Relaxed structures: amorphous Si55Li33Y12 oxide

A learned potential made each cell by melting and quenching, and DFT then relaxed it at 0 K.

A cell of the glass, with its volume free (Li13O58Si22Y5), relaxed in r2SCAN+rVV10:
98
Lattice="10.677 0 0 0 10.677 0 0 0 10.677" pbc="T T T"
Si 4.267 1.457 0.209
Si 3.441 9.487 0.262
O 5.429 5.13 0.368
Li 3.47 5.847 0.407
Si 6.698 6.1 0.391
O 0.556 0.31 0.509
O 4.254 8.079 0.537
Si 0.995 4.24 0.564
O 10.5 5.395 0.812
O 7.904 5.147 1.016
Li 0.757 7.184 1.018
Si 10.369 9.737 1.051
Y 6.309 3.225 1.322
O 6.579 7.358 1.417
O 8.916 10.387 1.476
O 2.986 10.037 1.716
O 4.624 1.811 1.765
Si 9.273 5.415 1.9
O 2.209 6.37 1.862
Si 5.163 8.073 1.919
O 1.253 3.556 2.06
Li 7.572 9.016 2.098
O 0.335 8.968 2.287
O 7.686 1.902 2.405
O 5.719 9.473 2.443
Si 8.783 0.801 2.724
O 9.404 4.044 2.803
O 9.285 6.717 2.812
O 10.237 1.546 2.976
O 4.418 7.177 3.043
Li 1.575 10.14 2.96
Si 0.072 3.113 3.087
O 6.216 4.251 3.223
Si 2.977 6.375 3.239
Y 4.426 0.303 3.486
O 3.541 4.858 3.716
Li 7.8 3.363 3.936
O 8.449 10.4 3.93
Y 0.017 7.818 4.196
Si 5.056 4.451 4.284
O 0.565 3.492 4.544
O 2.068 6.896 4.484
O 6.175 0.744 4.692
O 1.2 9.636 4.829
O 2.647 1.196 4.879
O 4.026 9.414 5.021
Li 6.909 7.015 5.149
O 4.702 3.151 5.157
Si 7.331 10.401 5.167
O 5.477 5.675 5.301
O 6.589 8.901 5.324
Y 2.513 3.395 5.441
Li 9.919 4.384 5.519
Li 2.606 8.353 5.634
Si 1.72 0.175 5.745
O 8.217 3.566 5.754
Li 6.031 2.129 5.887
O 9.376 8.437 5.87
O 10.336 6.107 6.018
Si 5.111 9.043 6.134
O 0.384 1.026 6.264
Li 1.583 6.306 6.429
O 7.982 0.157 6.559
Li 9.745 10.193 6.585
Si 4.647 5.966 6.705
O 3.237 5.206 6.788
Si 9.347 7.117 6.787
O 4.726 7.571 6.766
O 7.741 6.613 6.877
O 2.381 10.307 7.146
Si 8.114 3.164 7.294
O 1.256 3.354 7.268
O 1.928 7.771 7.43
O 5.308 10.042 7.36
Si 0.321 2.071 7.537
O 6.741 2.367 7.643
O 9.437 2.373 7.832
O 5.627 5.356 7.889
Si 7.185 5.815 8.191
Si 1.771 9.159 8.167
O 8.035 4.457 8.348
O 0.151 9.536 8.295
Li 2.145 4.609 8.442
O 9.617 7.298 8.388
Y 6.785 0.286 8.461
Li 5.576 3.483 8.676
O 0.929 1.244 8.776
Si 9.638 8.764 9.102
O 8.298 9.606 9.148
O 7.151 6.626 9.593
O 2.391 9.243 9.707
O 5.416 2.281 10.079
Si 1.121 1.557 10.324
O 2.149 4.761 10.294
O 4.554 10.589 10.392
O 2.704 1.788 10.594
O 0.261 2.913 10.575
O 10.172 8.533 10.641

A cell of the glass, with its volume free (Li13O58Si22Y5), relaxed in r2SCAN+rVV10:
98
Lattice="11.0553 0 0 0 11.0553 0 0 0 11.0553" pbc="T T T"
O 7.429 1.334 0.034
O 10.708 4.847 0.128
Si 2.881 2.076 0.324
O 5.715 8.821 0.526
O 2.684 9.911 0.481
Si 5.276 7.272 0.655
Y 7.386 10.231 0.653
O 9.572 2.623 0.996
O 1.765 1.219 1.11
O 8.644 8.6 1.165
O 3.798 2.903 1.428
Si 9.996 4.194 1.389
O 6.32 6.304 1.425
O 3.855 7.418 1.504
Li 10.847 1.153 1.552
Li 4.012 9.336 1.558
Si 1.821 10.643 1.591
O 8.576 4.922 1.774
O 0.243 10.342 1.813
Si 7.412 5.794 2.492
O 10.554 7.299 2.48
O 3.928 5.164 2.649
Si 9.156 8.064 2.559
O 10.93 4.035 2.722
Si 3.313 6.651 2.819
Si 3.658 3.61 2.856
O 1.755 6.379 3
O 7.243 10.888 3.024
O 2.485 10.558 3.097
O 8.054 7.073 3.244
O 0.158 1.499 3.388
O 2.28 3.168 3.567
O 6.71 4.914 3.64
O 9.308 9.315 3.622
Si 0.654 2.961 3.651
Si 0.463 7.018 3.777
O 4.816 3.148 3.942
O 3.908 7.52 4.041
Li 5.954 1.087 4.065
Y 0.308 10.441 4.052
Si 8.116 10.273 4.227
O 0.859 8.389 4.498
Si 5.682 4.366 4.763
O 10.78 6.051 4.815
Li 3.19 10.518 4.847
O 9.2 0.24 5.045
Li 3.565 2.214 5.214
O 0.37 3.273 5.239
O 4.609 5.429 5.34
O 7.294 9.352 5.267
O 4.527 0.626 5.481
Si 4.09 6.962 5.581
O 7.003 0.977 5.804
O 6.441 3.704 5.951
Y 9.818 4.735 6.09
O 5.277 7.888 6.15
O 1.439 10.558 6.123
Li 1.592 8.471 6.175
Si 8.567 1.143 6.287
O 2.763 7.04 6.433
O 8.904 2.687 6.513
O 2.67 2.989 6.63
Si 6.473 8.854 6.571
Si 5.625 0.603 6.657
Si 1.083 3.078 6.715
O 5.856 10.171 7.302
O 0.506 1.719 7.429
Li 2.27 5.524 7.374
O 0.496 4.355 7.517
O 8.413 5.473 7.496
O 7.447 8.015 7.544
Si 1.216 0.198 7.572
O 8.739 0.341 7.682
O 5.54 1.719 7.824
Y 7.068 3.541 7.972
O 6.085 5.784 8.259
Si 7.555 6.594 8.325
O 2.55 0.468 8.415
O 0.03 10.464 8.438
Y 3.638 2.557 8.623
O 3.451 4.953 8.67
Si 9.615 10.945 8.991
Si 4.884 5.287 9.296
Li 0.343 2.439 9.431
O 8.445 3.433 9.727
O 5.448 3.782 9.662
O 8.181 6.742 9.767
O 9.895 1.256 9.913
O 8.778 9.95 9.909
Li 9.197 5.19 10.048
Li 3.269 10.671 9.961
O 2.071 3.006 10.311
O 4.83 6.473 10.387
O 4.05 1.33 10.549
Li 1.368 4.762 10.452
Li 9.105 8.167 10.454
Si 8.739 2.188 10.687
Li 5.72 2.289 10.882

A cell of the glass, with its volume free (Li14O59Si23Y4), relaxed in r2SCAN+rVV10:
100
Lattice="10.7369 0 0 0 10.7369 0 0 0 10.7369" pbc="T T T"
O 3.892 1.554 0.015
O 10.472 10.16 0.046
O 6.762 0.934 0.118
Si 9.717 2.888 0.128
Li 4.668 3.484 0.207
O 0.6 2.042 0.335
O 2.727 4.175 0.332
Si 7.586 7.954 0.394
Y 0.597 8.053 0.505
O 8.671 6.826 0.621
O 6.042 7.565 0.699
O 5.819 4.942 0.849
Si 5.022 6.306 0.837
O 2.052 0.054 0.996
O 9.008 1.649 1.036
O 10.04 4.052 1.239
O 7.946 9.241 1.322
Si 3.468 0.79 1.37
Si 7.414 1.522 1.443
Li 1.232 3.61 1.459
O 2.529 8.053 1.512
Y 8.034 5.029 1.637
O 4.51 10.375 1.921
Li 10.548 1.107 2.227
O 6.941 2.893 2.195
O 4.342 6.481 2.34
O 0.035 7.913 2.526
O 3.367 1.812 2.612
O 7.403 0.542 2.749
Si 3.146 7.495 2.853
Si 7.663 9.699 2.858
O 0.838 2.352 3.037
Li 4.616 4.694 3.02
Li 10.273 3.603 3.354
O 6.282 9.021 3.406
Si 4.846 9.816 3.421
O 2.757 4.088 3.531
O 6.441 4.96 3.518
Si 2.293 2.445 3.686
O 8.939 9.373 3.744
Si 7.004 3.477 3.8
Si 9.874 7.995 3.816
O 3.726 8.705 3.821
O 2.362 6.655 4.004
O 8.881 6.729 4.032
O 8.561 3.643 4.144
O 0.384 4.918 4.446
Li 6.998 6.54 4.446
Si 1.944 5.161 4.48
O 4.838 0.211 4.569
O 6.038 2.587 4.731
O 2.396 1.981 5.193
O 0.063 8.343 5.168
Si 5.786 1.186 5.511
O 7.238 0.431 5.605
Y 9.34 5.199 5.763
Li 2.339 8.415 5.759
O 2.483 4.826 5.993
Li 3.291 0.686 6.144
O 7.3 5.95 6.199
Li 1.326 3.087 6.277
O 8.714 9.159 6.593
Si 10.14 8.362 6.679
O 10.263 3.381 6.772
O 5.029 1.324 6.906
Si 8.086 10.615 6.853
O 4.839 5.544 7.009
O 2.771 9.925 7.127
Si 3.235 5.644 7.193
O 10.101 6.839 7.171
O 2.69 7.14 7.198
O 9.14 0.982 7.368
Si 6.292 6.159 7.4
O 6.009 7.77 7.684
O 0.288 9.269 7.687
Si 9.339 2.56 7.773
O 7.861 3.266 7.861
Li 3.762 8.477 8.05
O 6.967 10.366 8.043
Li 1.019 6.923 8.294
Si 1.694 9.84 8.305
O 2.795 4.854 8.562
Si 6.368 8.97 8.706
O 6.852 5.512 8.798
O 1.486 0.582 9.068
Y 5.334 1.067 9.123
Si 7.09 3.932 9.171
O 9.945 2.578 9.267
O 5.699 3.182 9.364
O 5.002 9.47 9.376
O 2.076 8.826 9.503
O 7.646 8.585 9.639
Li 2.331 2.655 10.018
Si 2.591 5.445 10.102
O 1.206 6.251 10.127
O 3.898 6.47 10.396
O 8.12 3.76 10.457
Li 8.596 10.511 10.549
Si 0.912 0.497 10.614
Li 3.593 8.673 10.641

A cell of the glass, with its volume free (Li13O58Si22Y5), relaxed in r2SCAN+rVV10:
98
Lattice="10.6995 0 0 0 10.6995 0 0 0 10.6995" pbc="T T T"
Li 7.145 8.524 0.044
O 6.836 5.443 0.149
Si 9.489 2.729 0.193
Si 4.45 7.944 0.247
Si 3.807 2.936 0.335
O 10.559 3.908 0.259
O 0.352 9.823 0.299
O 7.956 3.075 0.645
O 5.325 3.44 0.649
Si 0.761 0.639 0.693
O 3.859 1.33 0.692
O 9.99 1.341 0.939
O 8.069 9.944 0.868
O 2.712 3.871 0.988
Si 6.75 4.07 1.039
Li 1.078 5.054 1.047
O 3.601 6.839 1.024
Y 1.723 8.261 1.056
O 5.611 8.502 1.309
O 1.709 0.65 2.045
Li 3.718 5.245 1.963
Si 3.346 0.852 2.183
Si 8.038 9.849 2.442
O 3.801 9.998 2.491
O 6.874 4.448 2.599
Si 5.228 9.245 2.692
O 9.988 2.836 2.972
O 0.534 5.32 2.98
O 6.473 10.28 2.969
O 1.546 7.823 3.195
O 8.36 8.485 3.197
O 9.118 0.142 3.265
O 3.991 1.789 3.27
Li 8.465 6.686 3.351
O 4.591 5.114 3.745
Si 9.278 1.643 3.812
Si 0.272 3.909 3.755
O 4.959 8.22 3.917
Si 6.174 4.932 4.012
Si 0.882 6.629 4.072
O 7.739 2.05 4.187
O 1.585 3.238 4.28
O 10.064 6.974 4.526
Li 2.17 9.141 4.496
O 7.208 5.958 4.663
Li 3.735 6.506 4.688
Li 6.414 0.099 4.787
Y 3.594 3.166 4.861
O 10 4.219 5.098
O 6.063 3.677 5.159
O 1.911 6.076 5.182
O 10.012 1.562 5.279
Y 9.257 8.866 5.305
Si 7.143 2.573 5.596
Li 9.01 5.849 5.586
Si 5.187 8.54 5.554
O 6.643 9.185 5.726
O 0.77 9.105 5.754
O 3.941 9.638 5.773
O 6.381 1.281 6.229
O 3.3 1.487 6.176
Si 9.958 2.949 6.169
O 4.834 7.16 6.286
Li 6.755 6.735 6.386
O 8.337 3.034 6.638
Li 1.547 4.8 6.601
O 8.631 7.408 6.74
Si 3.475 0.088 6.854
O 3.654 4.165 6.924
O 0.405 3.172 7.203
Li 3.526 6.191 7.379
Si 0.87 9.326 7.359
O 2.202 10.251 7.715
O 10.155 9.982 7.761
Si 6.006 1.11 7.853
O 4.665 0.22 8.021
O 5.753 2.739 8.14
Si 4.44 3.727 8.233
O 1.145 7.951 8.22
O 7.279 6.098 8.347
Si 8.616 7.115 8.322
O 1.702 5.377 8.471
Li 7.924 2.612 8.565
O 7.268 0.702 8.695
O 9.9 6.176 8.652
O 4.945 5.114 8.916
Si 0.758 6.571 9.017
Y 1.099 3.269 9.234
O 8.376 8.319 9.34
O 9.506 2.218 9.351
O 3.517 2.986 9.374
Si 6.147 6.006 9.488
Y 9.102 10.447 9.619
Li 3.073 0.065 9.666
O 5.507 7.465 9.777
O 1.504 1.319 10.147
O 3.42 9.082 10.489
O 0.864 6.711 10.621

A cell of the glass, with its volume free (Li13O58Si22Y5), relaxed in r2SCAN+rVV10:
98
Lattice="10.7923 0 0 0 10.7923 0 0 0 10.7923" pbc="T T T"
O 9.782 7.084 0.03
O 0.097 10.402 0.012
Y 1.211 6.246 0.377
O 8.014 5.043 0.498
O 5.885 7.576 0.664
O 6.006 10.214 0.822
O 1.309 2.483 0.873
Si 2.858 3.136 0.94
Si 7.597 10.544 0.867
O 2.672 4.686 1.106
Si 9.077 6.111 1.084
O 5.935 3.537 1.479
Si 5.398 8.844 1.5
O 8.314 9.307 1.643
O 7.808 1.13 1.651
Li 0.192 9.514 1.671
O 10.36 5.386 1.818
O 3.831 9.182 1.759
O 1.473 7.909 1.894
O 3.67 2.305 2.12
Li 3.399 0.318 2.335
Li 7.37 4.541 2.284
O 8.239 6.813 2.389
O 3.825 6.707 2.507
Si 2.892 8.058 2.616
Si 5.04 3.029 2.697
Si 7.784 8.298 2.823
Y 10.574 3.562 2.933
O 6.153 8.575 2.96
Si 7.602 1.77 3.128
O 8.453 3.12 3.111
O 10.554 10.237 3.432
O 6.001 1.945 3.48
O 4.619 4.319 3.539
Si 3.635 5.606 3.72
O 2.515 0.307 3.877
O 2.097 5.354 4.003
Li 0.513 6.451 4.043
O 8.122 0.654 4.221
O 1.141 2.622 4.191
O 2.919 8.473 4.152
O 8.374 8.831 4.227
Si 9.263 10.222 4.325
Li 4.788 8.297 4.707
Si 2.152 1.547 4.813
O 10.316 4.807 4.751
O 4.415 6.32 4.975
O 3.496 2.423 5.231
Li 1.402 4.202 5.215
O 0.039 7.82 5.34
Y 1.455 9.618 5.284
Li 6.786 0.722 5.847
O 7.957 4.061 5.84
O 9.781 10.368 5.87
Si 9.462 4.607 6.092
O 1.547 0.893 6.168
O 5.905 2.713 6.251
O 4.91 0.387 6.374
Si 4.48 1.93 6.412
Si 4.721 6.455 6.55
O 5.428 7.915 6.621
O 9.133 6.138 6.717
Si 10.288 7.308 6.736
Si 6.725 3.948 6.887
O 5.888 5.351 6.906
O 10.247 3.694 7.182
O 2.276 8.767 7.227
O 7.503 10.313 7.238
Li 0.38 1.666 7.339
Li 7.246 7.126 7.302
Si 9.069 10.042 7.293
O 3.351 6.291 7.407
O 0.738 6.579 7.531
O 9.511 8.476 7.647
O 3.865 2.491 7.816
Si 2.192 7.344 7.954
Y 5.392 9.717 7.961
Li 0.578 4.818 8.165
O 9.921 0.229 8.292
O 7.253 3.609 8.38
Li 9.1 3.329 8.711
O 6.968 7.908 9.023
Si 3.214 1.724 9.089
O 1.56 1.985 9.054
O 3.707 0.224 9.173
O 4.494 8.463 9.458
O 5.286 5.862 9.614
O 2.048 7.389 9.552
Li 8.778 7.991 9.557
Li 2.806 9.317 9.654
Si 5.646 7.403 9.828
Si 9.851 0.374 9.936
O 0.506 4.33 9.911
O 9.947 2.054 10.074
Si 0.632 2.767 10.177
O 8.268 10.735 10.207
Y 6.267 4.199 10.27
O 3.671 2.69 10.365

A cell of the glass, with its volume free (Li13O58Si22Y5), relaxed in r2SCAN+rVV10:
98
Lattice="10.6379 0 0 0 10.6379 0 0 0 10.6379" pbc="T T T"
O 6.904 7.952 0.439
O 4.14 4.33 0.46
Li 2.367 10.545 0.469
O 7.606 2.47 0.693
Si 5.36 5.354 0.665
O 0.354 10.473 0.805
Si 9.027 1.71 0.871
Si 2.592 4.199 1.056
Y 1.395 7.377 1.336
O 6.51 4.592 1.502
O 4.956 9.263 1.515
O 10.253 2.479 1.562
O 4.984 6.634 1.586
O 8.662 0.314 1.728
Li 4.211 1.74 1.683
Si 5.94 7.941 1.752
O 2.741 2.864 1.919
O 1.741 5.246 1.985
Si 6.932 3.135 2.083
O 10.012 8.479 2.1
O 2.961 0.215 2.2
Si 10.009 10.056 2.153
Y 10.136 4.628 2.532
Si 3.741 9.525 2.629
O 5.843 2.131 2.679
O 2.807 8.245 2.853
Li 6.641 10.153 3.027
Y 1.469 1.641 3.054
O 8.178 3.378 3.098
O 6.764 8.054 3.089
Li 8.683 7.662 3.334
O 10.511 0.152 3.518
O 9.944 6.248 3.767
O 4.747 9.937 3.865
O 0.155 3.21 4.147
Li 3.094 7.006 4.448
Y 8.729 1.746 4.56
Li 5.649 2.026 4.613
O 7.692 10.506 4.551
O 4.611 5.89 4.734
Li 6.208 7.025 4.671
O 2.192 1.374 5.126
O 8.356 8.042 5.324
O 4.229 3.182 5.459
Si 4.657 9.801 5.476
Li 0.651 0.14 5.727
O 3.415 8.776 5.702
Si 7.607 9.396 5.721
O 7.139 2.335 5.84
Si 0.269 3.315 5.765
Si 4.685 4.772 5.841
O 1.764 6.385 5.775
Y 10.213 6.987 5.805
O 4.57 0.71 5.974
O 6.002 9.058 5.987
Si 3.393 1.888 6.069
O 9.871 4.522 6.233
O 10.273 1.922 6.309
O 1.686 3.82 6.313
O 6.193 4.673 6.417
O 0.792 8.914 6.375
Si 2.145 5.312 6.889
Si 2.296 8.799 6.913
Si 6.705 3.261 7.097
O 8.207 10.017 7.123
O 3.729 5.055 7.174
O 2.794 10.167 7.647
O 2.957 2.049 7.662
Si 9.258 4.722 7.772
O 8.037 3.704 7.937
O 9.249 6.304 7.859
O 2.68 7.686 8.016
O 5.712 2.677 8.19
Li 10.113 2.142 8.308
O 1.368 5.561 8.27
Si 2.636 0.768 8.649
O 7.307 8.042 8.618
Li 4.117 3.479 8.692
Si 7.897 9.603 8.671
O 10.219 3.992 8.906
O 0.987 0.674 8.996
O 9.485 9.435 9.339
Li 6.755 1.782 9.479
Li 9.428 7.238 9.485
O 4.736 8.222 9.496
O 6.9 10.539 9.458
Si 0.718 4.966 9.624
Si 3.107 7.78 9.586
Si 6.197 7.501 9.668
O 5.942 5.892 9.848
Si 10.447 0.01 9.898
O 3.545 0.795 9.946
O 9.404 1.283 9.96
Li 5.077 10.197 10.027
O 1.704 3.9 10.344
O 2.813 6.456 10.422
O 2.208 8.863 10.396
O 10.602 6.02 10.61
